Relaxed point defects in La2MoO6 (I41/acd)

Each is one defect in a periodic cell, named by the atoms that it adds and removes. Nearby atoms may have rearranged, and its site needn't be the most stable one. Unless it was free, the lattice is the bulk crystal's, which may come from another functional.

O in place of one Mo atom (La32Mo15O97, charge -4), loosely relaxed in r2SCAN:
144
Lattice="0 11.6004 0 11.6004 0 0 -2.9001 -2.9001 -16.0574" pbc="T T T"
O 7.212 -2.822 -15.967
O 1.438 0.063 -16.013
O -1.468 2.887 -16.032
O 1.411 2.939 -16.021
O 4.296 2.9 -16.042
O -1.496 8.697 -16.04
O -1.457 -0.011 -15.946
O 4.321 5.79 -15.924
La 2.923 -1.466 -14.93
La 5.777 1.477 -14.894
La 8.642 4.416 -14.905
La -0.024 7.251 -14.892
La 8.678 -1.429 -14.789
La -0.015 1.469 -14.795
La 2.863 4.36 -14.805
La 5.767 7.291 -14.822
O 4.75 -2.359 -13.204
O 1.05 -0.527 -13.177
O 6.716 -0.416 -13.161
O 3.956 0.418 -13.192
O 7.611 2.537 -13.194
O -0.999 3.422 -13.164
O 6.771 5.317 -13.169
O 0.941 5.373 -13.151
O -1.889 6.209 -13.199
O 1.792 8.318 -13.188
O -0.938 9.156 -13.197
O -2.051 0.59 -13.097
O 1.99 2.336 -13.101
O 4.827 3.361 -13.15
O 3.744 6.397 -13.081
O 7.76 8.148 -13.126
Mo 0.131 -1.575 -12.073
Mo 5.663 -1.336 -12.06
Mo 2.978 1.357 -12.008
Mo 8.569 1.572 -12.01
Mo 5.867 4.277 -12.039
Mo -0.082 4.436 -12.033
Mo 8.735 7.162 -12.031
Mo 2.757 7.364 -11.992
O -0.849 -0.579 -11.008
O 6.642 9.27 -10.987
O 4.718 -0.382 -10.862
O 1.953 0.428 -10.889
O 7.664 0.536 -10.881
O 3.873 2.394 -10.873
O 9.615 2.484 -10.898
O 6.822 3.304 -10.864
O 0.895 3.456 -10.927
O 4.882 5.245 -10.937
O -1.054 5.396 -10.874
O 7.725 6.235 -10.888
O 1.886 6.304 -10.853
O -1.93 8.193 -10.94
O 3.816 8.284 -10.897
O 1.06 9.052 -10.852
La 8.675 -1.442 -9.287
La 0.005 1.448 -9.277
La 5.748 7.231 -9.277
La 2.875 4.349 -9.199
La 8.678 4.337 -9.165
La -0.005 7.237 -9.155
La 2.857 -1.458 -9.125
La 5.758 1.456 -9.129
O 10.109 0.047 -8.211
O 7.238 8.664 -8.184
O -1.452 8.732 -8.134
O 1.36 0.008 -7.989
O 4.275 -0.006 -7.953
O 7.194 -0.014 -7.991
O -1.409 2.878 -8.006
O 1.47 2.883 -8.023
O 4.284 5.801 -8.012
O 7.138 5.783 -8.033
O 10.085 5.785 -7.964
O 4.388 8.675 -7.982
O 4.343 2.927 -7.936
O 7.269 2.899 -7.943
O 1.413 5.77 -7.947
O 1.461 8.683 -7.899
La 8.62 7.306 -6.781
La 2.809 1.434 -6.689
La 8.77 1.381 -6.743
La -0.002 4.284 -6.682
La 5.776 4.406 -6.693
La 2.928 7.245 -6.663
La 5.876 10.057 -6.728
La -0.191 10.187 -6.696
O 8.612 10.417 -6.048
O -0.837 0.688 -5.342
O 6.755 8.242 -5.267
O 9.978 8.649 -5.291
O 4.845 0.452 -5.223
O 6.738 2.426 -5.174
O 9.629 3.406 -5.186
O 7.76 5.338 -5.166
O -0.922 6.2 -5.155
O 3.859 9.212 -5.167
O 1.919 -0.507 -5.14
O 1.99 5.239 -5.14
O 4.98 6.403 -5.059
O 1.045 8.214 -5.062
O 1.001 2.459 -4.965
O 3.918 3.22 -5.014
O 9.384 9.951 -4.895
Mo 5.773 1.435 -4.059
Mo 2.863 4.231 -3.966
Mo 8.72 4.388 -4.013
Mo -0.102 7.328 -4.027
Mo 2.909 10.163 -4.001
Mo -0.11 1.396 -3.827
Mo 5.944 7.414 -3.839
O 6.892 0.379 -3.216
O 3.958 -0.464 -2.931
O 1.22 0.625 -2.867
O 10.695 2.737 -2.895
O 7.757 3.368 -2.919
O 3.845 5.237 -2.909
O 9.635 5.413 -2.875
O 6.697 6.081 -2.867
O 0.892 6.342 -2.909
O 4.581 8.148 -2.886
O 10.293 0.193 -2.817
O 10.609 8.273 -2.791
O 1.917 9.274 -2.822
O 4.913 2.31 -2.741
O 1.939 3.421 -2.681
O 7.123 8.624 -2.748
La 8.804 1.439 -1.371
La 5.83 10.042 -1.363
La 5.787 4.364 -1.26
La 2.86 7.257 -1.275
La 8.581 7.345 -1.343
La -0.081 10.281 -1.35
La 2.883 1.467 -1.214
La -0.019 4.395 -1.243
O 7.252 2.884 -0.068
O 7.264 11.561 -0.146
O 4.335 0.028 -0.028
O 10.156 2.947 0.001
O 10.113 5.873 -0.032
O 1.426 8.683 -0.048
O 4.339 8.713 -0.013
O 10.09 8.82 -0.026

O in place of one Mo atom (La32Mo15O97, charge -6), loosely relaxed in r2SCAN:
144
Lattice="0 11.6004 0 11.6004 0 0 -2.9001 -2.9001 -16.0574" pbc="T T T"
O -1.477 2.879 -16.054
O 7.221 -2.839 -15.956
O -1.447 -0.017 -16.039
O 1.433 0.054 -16.008
O 1.412 2.937 -16.041
O 4.339 5.772 -15.945
La 2.917 -1.473 -14.919
La 5.796 1.466 -14.91
La 8.645 4.398 -14.924
La -0.022 7.249 -14.914
La 8.7 -1.424 -14.847
La -0.025 1.464 -14.845
La 2.866 4.35 -14.845
La 5.778 7.268 -14.823
O 1.076 -0.53 -13.161
O 6.725 -0.503 -13.203
O 3.946 0.436 -13.175
O -1.948 0.569 -13.169
O 7.693 2.519 -13.217
O -1.008 3.363 -13.161
O 4.872 3.372 -13.157
O 0.947 5.301 -13.156
O 6.819 5.326 -13.161
O -1.871 6.182 -13.199
O 1.847 8.263 -13.188
O -0.909 9.157 -13.21
O 4.758 9.188 -13.175
O 1.976 2.35 -13.136
O 3.808 6.34 -13.098
O 7.791 8.129 -13.133
Mo 0.129 -1.561 -12.068
Mo 5.724 -1.414 -12.054
Mo 8.69 1.566 -12.064
Mo 2.96 1.382 -12.023
Mo 5.893 4.295 -12.035
Mo -0.055 4.36 -12.03
Mo 8.758 7.137 -12.039
Mo 2.829 7.321 -12.007
O -0.856 -0.564 -10.997
O 7.74 0.522 -11.018
O -1.872 8.156 -10.963
O 6.713 9.198 -10.974
O 4.798 -0.438 -10.875
O 1.977 0.433 -10.883
O 3.891 2.398 -10.9
O -1.916 2.459 -10.878
O 6.85 3.314 -10.881
O 0.935 3.394 -10.926
O -1.002 5.345 -10.878
O 4.915 5.255 -10.922
O 7.771 6.213 -10.872
O 1.925 6.277 -10.886
O 3.854 8.249 -10.894
O 1.062 9.072 -10.868
La 8.763 -1.506 -9.322
La 0.041 1.386 -9.22
La 5.813 1.442 -9.15
La 2.933 4.324 -9.19
La 0.059 7.192 -9.17
La 5.869 7.217 -9.215
La 2.948 -1.469 -9.133
La 8.726 4.31 -9.129
O 7.27 -0.088 -8.288
O -1.426 -0.078 -8.107
O 7.383 8.635 -8.09
O -1.369 8.672 -8.094
O 1.451 -0.028 -7.964
O -1.347 2.847 -8.044
O 1.516 2.853 -8.025
O 1.473 5.737 -7.985
O -1.435 5.756 -7.957
O 4.361 5.781 -8.023
O 7.239 5.768 -7.964
O 1.543 8.648 -7.96
O 4.455 8.653 -8.048
O 4.337 0.008 -7.936
O 4.379 2.917 -7.931
O 7.29 2.874 -7.939
La 8.77 1.282 -6.731
La 2.856 1.419 -6.664
La 0.028 4.249 -6.683
La 5.826 4.4 -6.669
La 3.008 7.236 -6.68
La 5.98 10.095 -6.727
La 8.815 7.292 -6.642
La -0.027 10.045 -6.646
O 6.916 0.358 -5.594
O 7.965 -0.689 -5.522
O -0.86 0.421 -5.268
O 6.83 8.128 -5.256
O 10.317 8.544 -5.269
O 3.971 9.221 -5.25
O 9.614 3.272 -5.247
O 1.96 5.31 -5.182
O 1.958 -0.604 -5.054
O 7.861 5.298 -5.061
O -0.854 6.009 -5.092
O 4.918 6.408 -5.055
O 1.253 8.135 -5.092
O 4.53 0.668 -4.999
O 0.826 2.361 -5.042
O 6.536 2.743 -4.984
O 3.822 3.373 -5.041
Mo -0.129 7.391 -4.16
Mo 5.756 1.483 -4.01
Mo 8.81 4.275 -3.982
Mo 2.849 4.382 -3.963
Mo 2.967 10.023 -3.983
Mo -0.19 1.337 -3.845
Mo 5.913 7.432 -3.848
O 6.773 0.489 -2.927
O 1.145 0.659 -2.856
O 10.585 2.72 -2.93
O 6.605 6.102 -2.856
O 0.885 6.387 -2.93
O 4.514 8.235 -2.94
O 3.903 11.025 -2.851
O 7.801 3.349 -2.848
O 1.882 3.451 -2.802
O 3.823 5.329 -2.824
O 9.639 5.347 -2.813
O 10.628 8.207 -2.754
O 1.889 9.213 -2.802
O 10.231 0.159 -2.749
O 4.838 2.379 -2.717
O 7.079 8.619 -2.736
La 8.766 1.414 -1.365
La 8.605 7.336 -1.375
La 5.838 10.071 -1.365
La -0.095 10.24 -1.376
La 2.898 1.469 -1.273
La 5.775 4.344 -1.273
La -0.031 4.434 -1.326
La 2.812 7.261 -1.328
O 7.259 11.54 -0.061
O 4.325 0.044 -0.021
O 7.242 2.88 -0.026
O 10.168 2.954 -0.02
O 7.207 5.782 -0.001
O 10.109 5.873 -0.035
O 1.422 8.682 -0.027
O 4.343 8.721 -0.018
O 10.09 8.801 -0.029
O 1.414 11.588 -0.015

O in place of one Mo atom (La32Mo15O97, charge +3, atomic moments summing to 0.9 μB), loosely relaxed in r2SCAN:
144
Lattice="0 11.6004 0 11.6004 0 0 -2.9001 -2.9001 -16.0574" pbc="T T T"
O 7.323 5.839 -16.051
O 4.362 -2.868 -16.009
O 1.444 -2.841 -16.011
O -1.458 -0.033 -16.049
O 4.289 0.046 -15.999
O 7.221 0.003 -16.031
O 1.43 0.05 -16.018
O -1.452 2.854 -16.027
O 7.254 2.949 -16.04
O 1.454 2.951 -16.05
O -1.386 5.728 -15.998
O -1.492 8.642 -16.023
La 2.874 -1.418 -14.75
La 8.757 -1.381 -14.804
La 0.005 1.466 -14.782
La 5.787 1.487 -14.786
La 8.721 4.334 -14.763
La 2.918 4.366 -14.849
La 5.742 7.181 -14.822
La 0.03 7.252 -14.773
O 3.897 6.266 -13.257
O 7.72 8.272 -13.313
O 6.858 -0.436 -13.161
O -1.916 0.41 -13.184
O 1.928 2.449 -13.202
O 4.768 3.339 -13.179
O -0.92 3.411 -13.16
O 1.055 5.34 -13.175
O 6.708 5.266 -13.206
O 4.909 9.197 -13.192
O 0.889 -0.529 -13.145
O 3.874 0.5 -13.122
O 7.743 2.36 -13.13
O -1.926 6.377 -13.082
O 1.941 8.184 -13.128
O -1.086 9.145 -13.116
Mo 5.901 -1.468 -12.062
Mo 5.73 4.337 -12.055
Mo 2.911 7.17 -12.056
Mo -0.101 -1.455 -12.003
Mo 8.689 1.348 -12.028
Mo 2.906 1.512 -12.034
Mo 0.099 4.336 -12.044
Mo 8.692 7.408 -12.042
O 4.755 5.356 -10.958
O 7.727 6.35 -11.01
O 3.864 8.184 -10.966
O 6.888 9.119 -10.96
O 4.916 -0.556 -10.905
O -1.038 -0.447 -10.86
O 1.952 0.498 -10.934
O -1.945 2.36 -10.947
O 3.902 2.442 -10.879
O 1.041 3.321 -10.913
O 6.72 3.406 -10.913
O -0.878 5.276 -10.907
O 1.921 6.244 -10.88
O 0.896 9.184 -10.902
O 7.721 0.417 -10.832
O -1.943 8.277 -10.775
La 2.922 -1.448 -9.314
La 5.807 1.42 -9.256
La 0.029 1.462 -9.289
La 2.904 4.325 -9.282
La 8.695 4.304 -9.336
La 0.062 7.178 -9.317
La 5.763 7.22 -9.336
La 8.64 -1.387 -9.237
O 7.166 5.714 -8.121
O 4.294 5.783 -8.05
O 10.086 5.831 -8.102
O 7.279 8.629 -8.075
O 1.426 8.722 -8.064
O 4.367 8.679 -8.073
O -1.418 -0.011 -7.985
O 1.483 0.033 -8.049
O 4.343 -0.035 -8.04
O 7.311 2.847 -8.046
O -1.422 2.891 -8.046
O 1.486 2.908 -8.024
O 4.39 2.872 -8.035
O 1.395 5.801 -8.045
O 7.252 -0.035 -7.931
O 10.139 8.717 -7.608
La 2.937 1.464 -6.791
La 8.739 1.453 -6.766
La -0.009 4.333 -6.804
La 5.767 4.307 -6.818
La 8.511 7.018 -6.77
La 2.898 7.238 -6.821
La 5.786 10.076 -6.794
La 0.218 10.313 -6.691
O 9.576 9.254 -6.466
O 0.89 2.359 -5.196
O 6.747 2.427 -5.17
O 3.839 3.374 -5.168
O 7.657 5.29 -5.172
O 4.768 6.231 -5.164
O 10.602 6.262 -5.223
O 0.985 8.211 -5.212
O 3.914 9.173 -5.18
O 2.001 -0.449 -5.097
O 4.833 0.461 -5.149
O 9.63 3.369 -5.121
O 1.882 5.333 -5.114
O 6.753 8.143 -5.11
O 7.785 -0.848 -4.964
O 10.584 0.368 -4.858
Mo -0.001 7.227 -4.099
Mo 5.739 1.506 -4.026
Mo 2.886 4.354 -4.02
Mo 8.651 4.355 -4.022
Mo 5.741 7.198 -4.016
Mo 2.993 10.144 -4.013
O 8.487 10.152 -4.016
Mo 0.006 1.461 -3.93
O 10.569 8.307 -3.163
O 7.785 9.559 -3.066
O 3.929 -0.487 -2.858
O 6.759 0.57 -2.933
O 4.76 2.463 -2.876
O 1.883 3.38 -2.923
O 7.651 3.419 -2.88
O 3.843 5.328 -2.871
O 9.637 5.332 -2.919
O 6.761 6.282 -2.881
O 4.827 8.233 -2.889
O 2 9.147 -2.92
O 0.995 0.494 -2.803
O 10.595 2.428 -2.821
O 0.893 6.338 -2.832
O 9.569 11.031 -1.555
La 8.515 1.673 -1.292
La 8.759 7.257 -1.267
La 0.224 9.973 -1.309
La 2.913 1.465 -1.217
La -0.003 4.373 -1.226
La 5.759 4.39 -1.224
La 2.928 7.231 -1.23
La 5.798 10.225 -1.233
O 10.124 -0.019 -0.407
O 7.295 8.703 -0.098
O 7.28 5.81 -0.027
O 4.382 8.766 -0.009

O in place of one Mo atom (La32Mo15O97, charge +1, atomic moments summing to 0.9 μB), loosely relaxed in r2SCAN:
144
Lattice="0 11.6004 0 11.6004 0 0 -2.9001 -2.9001 -16.0574" pbc="T T T"
O 4.294 -2.857 -15.979
O 1.438 -2.833 -16.03
O 4.314 0.031 -16.012
O 7.237 0.04 -16.039
O 1.442 0.055 -16.023
O -1.444 2.86 -16.026
O 1.458 2.955 -16.048
O -1.398 5.745 -16.012
O 7.338 5.778 -16.032
O -1.456 8.656 -16.034
La 2.926 4.377 -14.869
La 5.774 7.22 -14.902
La 2.884 -1.422 -14.755
La 8.739 -1.401 -14.836
La 0.012 1.465 -14.792
La 5.798 1.49 -14.807
La 8.717 4.339 -14.771
La 0.032 7.261 -14.796
O 3.898 6.268 -13.261
O 7.731 8.274 -13.283
O 6.881 -0.43 -13.166
O -1.909 0.41 -13.195
O 1.937 2.454 -13.209
O 4.77 3.341 -13.188
O -0.896 3.416 -13.157
O 6.712 5.271 -13.193
O 1.067 5.352 -13.188
O 4.929 9.213 -13.182
O 0.893 -0.518 -13.139
O 3.885 0.511 -13.126
O 7.744 2.354 -13.126
O -1.925 6.36 -13.104
O 1.942 8.187 -13.132
O -1.068 9.147 -13.145
Mo 5.925 -1.459 -12.054
Mo 5.729 4.336 -12.055
Mo 2.91 7.164 -12.063
Mo -0.102 -1.457 -12.012
Mo 8.692 1.333 -12.028
Mo 2.919 1.523 -12.038
Mo 0.118 4.352 -12.047
Mo 8.7 7.385 -12.044
O -1.943 2.354 -10.954
O 4.75 5.353 -10.958
O 7.74 6.337 -10.991
O 3.864 8.177 -10.97
O -1.038 -0.451 -10.872
O 4.929 -0.544 -10.907
O 1.967 0.51 -10.936
O 3.914 2.453 -10.882
O 1.059 3.334 -10.917
O 6.716 3.407 -10.909
O -0.872 5.282 -10.912
O 1.922 6.235 -10.885
O 6.891 9.12 -10.947
O 0.899 9.191 -10.902
O 7.727 0.412 -10.829
O -1.92 8.269 -10.814
La 2.932 -1.458 -9.302
La 0.022 1.456 -9.28
La 2.912 4.323 -9.268
La 8.703 4.301 -9.312
La 0.048 7.196 -9.278
La 5.782 7.222 -9.322
La 8.673 -1.429 -9.153
La 5.821 1.408 -9.242
O 1.476 0.011 -8.051
O 7.19 5.719 -8.102
O 10.102 5.793 -8.091
O 7.225 8.61 -8.09
O 1.473 8.704 -8.066
O 4.362 8.67 -8.055
O 4.344 -0.038 -8.024
O -1.399 0.056 -8.011
O 7.316 2.844 -8.027
O -1.416 2.901 -8.027
O 1.492 2.903 -8.021
O 4.401 2.864 -8.034
O 1.405 5.795 -8.029
O 4.307 5.777 -8.044
O 7.243 -0.031 -7.91
O -1.415 8.69 -7.852
La 8.742 1.421 -6.751
La 2.927 1.454 -6.796
La -0.003 4.327 -6.799
La 5.78 4.313 -6.82
La 8.58 7.097 -6.783
La 2.907 7.231 -6.814
La 5.807 10.064 -6.763
O 9.524 9.318 -6.675
La 0.146 10.245 -6.73
O 0.886 2.347 -5.201
O 6.755 2.44 -5.156
O 3.839 3.376 -5.182
O 7.69 5.293 -5.172
O 10.62 6.265 -5.218
O 6.72 8.103 -5.152
O 0.99 8.215 -5.208
O 3.879 9.175 -5.167
O 1.957 -0.459 -5.107
O 4.814 0.485 -5.135
O 9.645 3.357 -5.112
O 1.889 5.34 -5.091
O 4.757 6.192 -5.139
O 7.656 -0.807 -4.986
O 10.568 0.361 -4.854
Mo 0.002 7.239 -4.09
Mo 5.74 1.516 -4.018
Mo 2.903 4.352 -4.017
Mo 8.666 4.352 -4.016
Mo 5.739 7.182 -4.016
Mo 2.941 10.143 -4.008
O 8.38 10.155 -4.025
Mo 0.004 1.45 -3.935
O 10.555 8.314 -3.167
O 7.647 9.531 -3.065
O 3.891 -0.488 -2.864
O 6.73 0.605 -2.882
O 4.749 2.492 -2.89
O 1.885 3.371 -2.94
O 7.681 3.412 -2.867
O 9.655 5.338 -2.921
O 6.768 6.27 -2.884
O 4.802 8.205 -2.899
O 1.949 9.156 -2.906
O 0.998 0.49 -2.809
O 10.61 2.425 -2.818
O 3.843 5.316 -2.846
O 0.892 6.352 -2.822
O 9.507 10.975 -1.356
La 8.582 1.596 -1.27
La 8.755 7.278 -1.278
La 0.141 10.05 -1.277
La 5.815 10.23 -1.26
La 2.91 1.469 -1.216
La 0.004 4.372 -1.228
La 5.775 4.388 -1.218
La 2.925 7.241 -1.226
O 10.148 0.02 -0.178
O 7.288 8.697 -0.115
O 1.449 2.874 0
O 7.283 5.812 -0.039
O 10.162 5.841 -0.004
O 4.379 8.77 -0.029

O in place of one Mo atom (La32Mo15O97, charge -1, atomic moments summing to 0.8 μB), loosely relaxed in r2SCAN:
144
Lattice="0 11.6004 0 11.6004 0 0 -2.9001 -2.9001 -16.0574" pbc="T T T"
O 1.406 -2.874 -16.044
O -1.496 -0.029 -16.031
O 1.404 0.026 -16.004
O -1.506 2.86 -16.045
La 8.647 -1.46 -14.869
La 5.763 1.466 -14.852
La 2.856 4.354 -14.868
La 5.758 7.251 -14.878
La 2.863 -1.464 -14.817
La -0.047 1.455 -14.809
La 8.641 4.355 -14.842
La -0.048 7.239 -14.847
O 6.793 -0.48 -13.165
O 3.877 0.483 -13.169
O 1.929 2.417 -13.194
O 7.697 2.404 -13.18
O -0.987 3.404 -13.178
O 4.811 3.379 -13.181
O 0.974 5.328 -13.182
O 6.763 5.31 -13.187
O -1.939 6.301 -13.161
O 3.871 6.281 -13.197
O 1.923 8.212 -13.168
O 7.707 8.23 -13.2
O -1.011 9.164 -13.181
O 4.845 9.179 -13.188
O 0.942 -0.506 -13.147
O -1.948 0.473 -13.149
Mo 5.8 4.336 -12.051
Mo -0.031 -1.484 -12.031
Mo 5.831 -1.473 -12.044
Mo 8.67 1.444 -12.033
Mo 2.915 1.47 -12.047
Mo 0.005 4.356 -12.047
Mo 2.907 7.242 -12.048
Mo 8.696 7.29 -12.045
O -0.972 -0.492 -10.889
O 4.865 -0.501 -10.918
O 1.96 0.484 -10.919
O 7.729 0.468 -10.871
O -1.943 2.422 -10.924
O 3.895 2.43 -10.909
O 0.978 3.364 -10.932
O 6.777 3.374 -10.91
O -0.947 5.328 -10.904
O 4.844 5.33 -10.928
O 1.949 6.264 -10.912
O 7.742 6.293 -10.926
O -1.929 8.246 -10.895
O 3.884 8.217 -10.919
O 0.958 9.155 -10.906
O 6.805 9.158 -10.902
La 0.036 1.435 -9.27
La 2.943 4.354 -9.271
La 2.945 -1.46 -9.249
La 8.743 -1.446 -9.201
La 5.852 1.443 -9.215
La 8.728 4.371 -9.245
La 0.038 7.255 -9.224
La 5.853 7.252 -9.242
O 1.529 2.888 -8.077
O -1.429 0.007 -7.985
O 1.457 -0.011 -8.04
O 4.37 -0.016 -8.029
O -1.372 2.902 -8.043
O 4.433 2.908 -8.037
O 7.334 2.911 -8.001
O 1.469 5.798 -8.016
O 4.364 5.797 -8.036
O 7.256 5.813 -8.007
O 10.148 5.812 -8.022
O -1.374 8.713 -7.977
O 1.541 8.701 -8.017
O 4.448 8.703 -7.999
O 7.331 8.699 -7.982
O 7.27 -0.002 -7.925
La 2.942 1.449 -6.826
La 0.054 4.343 -6.804
La 5.834 4.381 -6.765
La 8.781 1.479 -6.746
La 2.987 7.245 -6.747
La 8.751 7.268 -6.698
La 0.059 10.146 -6.736
La 5.861 10.118 -6.717
O 1.959 -0.436 -5.15
O 4.834 0.491 -5.176
O 1.134 2.53 -5.171
O 3.94 3.286 -5.176
O 9.69 3.349 -5.153
O -0.834 6.107 -5.19
O 5.012 6.462 -5.159
O 1.199 8.128 -5.189
O 10.253 8.685 -5.158
O -0.787 0.593 -5.099
O 6.746 2.473 -5.14
O 1.997 5.239 -5.118
O 7.771 5.313 -5.135
O 6.879 8.321 -5.079
O 3.917 9.234 -5.129
O 8.159 -0.372 -5.02
Mo -0.068 7.359 -4.184
Mo 5.697 1.545 -4.032
Mo 0.134 1.581 -3.987
Mo 2.867 4.17 -4.027
Mo 8.698 4.304 -4.014
Mo 2.899 10.171 -4.013
O 8.723 10.507 -4.013
Mo 5.864 7.359 -3.838
O 9.298 -0.364 -3.016
O 10.512 8.306 -2.956
O 3.858 -0.453 -2.878
O 0.989 0.511 -2.855
O 6.639 0.553 -2.939
O 10.65 2.471 -2.885
O 7.707 3.347 -2.877
O 3.777 5.201 -2.937
O 9.632 5.305 -2.894
O 0.802 6.456 -2.878
O 7.129 8.686 -2.891
O 1.87 9.247 -2.896
O 4.697 2.471 -2.848
O 1.816 3.287 -2.839
O 6.633 6.105 -2.838
O 4.583 8.105 -2.838
La 8.62 1.468 -1.285
La -0.042 4.379 -1.257
La 2.802 7.234 -1.282
La 8.649 7.27 -1.337
La -0.066 10.123 -1.311
La 5.747 10.137 -1.293
La 2.858 1.452 -1.203
La 5.739 4.335 -1.23
O 10.097 0.028 -0.096
O 7.212 8.676 -0.051
O 7.2 2.86 0.001
O 10.098 2.941 -0.028
O 4.287 5.829 -0.023
O 7.206 5.771 -0.012
O 10.1 5.852 -0.027
O 1.38 8.664 -0.03
O 4.296 8.735 -0.019
O 10.098 8.734 -0.046
O 1.393 11.547 -0.017
O 7.195 11.566 -0.038

O in place of one Mo atom (La32Mo15O97, charge -3, atomic moments summing to 0.9 μB), loosely relaxed in r2SCAN:
144
Lattice="0 11.6004 0 11.6004 0 0 -2.9001 -2.9001 -16.0574" pbc="T T T"
O -1.468 8.689 -16.053
O 7.246 -2.854 -15.955
O -1.439 -0.03 -15.999
O 1.45 0.039 -16.028
O 7.282 0.026 -16.048
O -1.45 2.86 -16.03
O 1.44 2.928 -16
O 4.322 2.877 -16.044
O 4.35 5.759 -15.954
La 2.935 -1.488 -14.93
La 5.801 1.451 -14.888
La 8.664 4.388 -14.916
La 0.001 7.247 -14.89
La 8.706 -1.447 -14.793
La 0.001 1.448 -14.804
La 2.892 4.347 -14.794
La 5.796 7.255 -14.839
O 4.788 -2.381 -13.205
O 1.014 -0.539 -13.177
O 6.746 -0.443 -13.163
O 3.949 0.422 -13.194
O 7.655 2.498 -13.199
O -0.995 3.429 -13.167
O 6.775 5.299 -13.184
O 0.962 5.363 -13.15
O -1.859 6.218 -13.191
O 1.843 8.273 -13.19
O -0.956 9.137 -13.167
O -1.994 0.567 -13.122
O 1.99 2.349 -13.112
O 4.832 3.348 -13.144
O 3.797 6.348 -13.104
O 7.795 8.153 -13.118
Mo 0.084 -1.547 -12.05
Mo 5.702 -1.364 -12.06
Mo 2.983 1.378 -12.019
Mo 8.62 1.544 -12.027
Mo 5.861 4.287 -12.04
Mo -0.072 4.438 -12.035
Mo 8.78 7.181 -12.022
Mo 2.806 7.32 -12.013
O -0.887 -0.546 -10.965
O 6.675 9.248 -10.968
O 4.755 -0.398 -10.875
O 1.954 0.439 -10.912
O 7.701 0.522 -10.899
O 3.879 2.403 -10.869
O -1.96 2.478 -10.903
O 6.827 3.319 -10.88
O 0.9 3.451 -10.929
O 4.889 5.262 -10.924
O -1.031 5.407 -10.868
O 7.75 6.242 -10.91
O 1.91 6.299 -10.858
O -1.909 8.202 -10.887
O 3.839 8.271 -10.917
O 1.035 9.088 -10.865
La 8.687 -1.435 -9.281
La -0.003 1.466 -9.289
La 5.784 7.25 -9.285
La 2.888 -1.446 -9.197
La 5.775 1.475 -9.156
La 2.89 4.357 -9.213
La 8.694 4.364 -9.194
La 0.005 7.246 -9.153
O 10.103 0.024 -8.138
O 7.275 8.701 -8.137
O 1.379 0.025 -8.037
O 4.273 0.006 -7.97
O 7.192 0.013 -8.021
O -1.398 2.896 -8.017
O 1.471 2.899 -8.026
O 7.284 2.936 -7.97
O 4.308 5.817 -8.022
O 7.182 5.828 -8.03
O 10.105 5.79 -7.956
O -1.425 8.722 -8.017
O 4.394 8.686 -8.022
O 4.354 2.936 -7.946
O 1.424 5.783 -7.944
O 1.503 8.705 -7.95
La 8.756 1.445 -6.759
La 8.631 7.286 -6.763
La 5.81 10.094 -6.758
La -0.036 10.222 -6.76
La 2.83 1.459 -6.703
La 0.002 4.295 -6.691
La 5.787 4.421 -6.699
La 2.95 7.249 -6.691
O 8.022 -0.773 -5.563
O -0.943 0.513 -5.308
O 6.728 8.202 -5.309
O 9.566 9.269 -5.26
O 1.931 -0.503 -5.194
O 4.836 0.473 -5.18
O 6.762 2.421 -5.182
O 9.632 3.394 -5.153
O 7.765 5.329 -5.19
O 3.846 9.209 -5.151
O 3.896 3.333 -5.069
O 1.944 5.316 -5.118
O 10.62 6.297 -5.147
O 0.94 8.238 -5.147
O 0.873 2.322 -5.049
O 4.947 6.361 -5.049
O 8.739 10.127 -4.642
Mo 5.806 1.442 -4.042
Mo 2.905 4.337 -3.968
Mo 8.685 4.367 -4.007
Mo -0.008 7.257 -4.004
Mo 2.883 10.169 -4.008
Mo -0.137 1.289 -3.844
Mo 5.964 7.386 -3.844
O 6.867 0.401 -3.105
O 3.922 -0.496 -2.904
O 1.218 0.533 -2.894
O 10.721 2.626 -2.875
O 7.738 3.337 -2.906
O 9.655 5.352 -2.887
O 6.733 6.041 -2.889
O 0.967 6.294 -2.854
O 4.62 8.114 -2.878
O 10.597 8.24 -2.938
O 1.888 9.206 -2.891
O 10.27 0.09 -2.786
O 4.891 2.349 -2.8
O 1.954 3.401 -2.817
O 3.859 5.275 -2.822
O 7.156 8.59 -2.787
La 8.822 1.405 -1.352
La 5.852 10.028 -1.363
La 8.596 7.295 -1.342
La -0.049 10.257 -1.346
La 2.904 1.448 -1.243
La 5.806 4.341 -1.244
La 0.003 4.353 -1.244
La 2.899 7.241 -1.246
O 7.27 2.859 -0.054
O 10.117 8.775 -0.077
O 7.282 11.53 -0.126
O 4.352 0.018 -0.045
O 10.138 5.838 -0.046
O 1.453 8.671 -0.042
O 4.368 8.707 -0.002
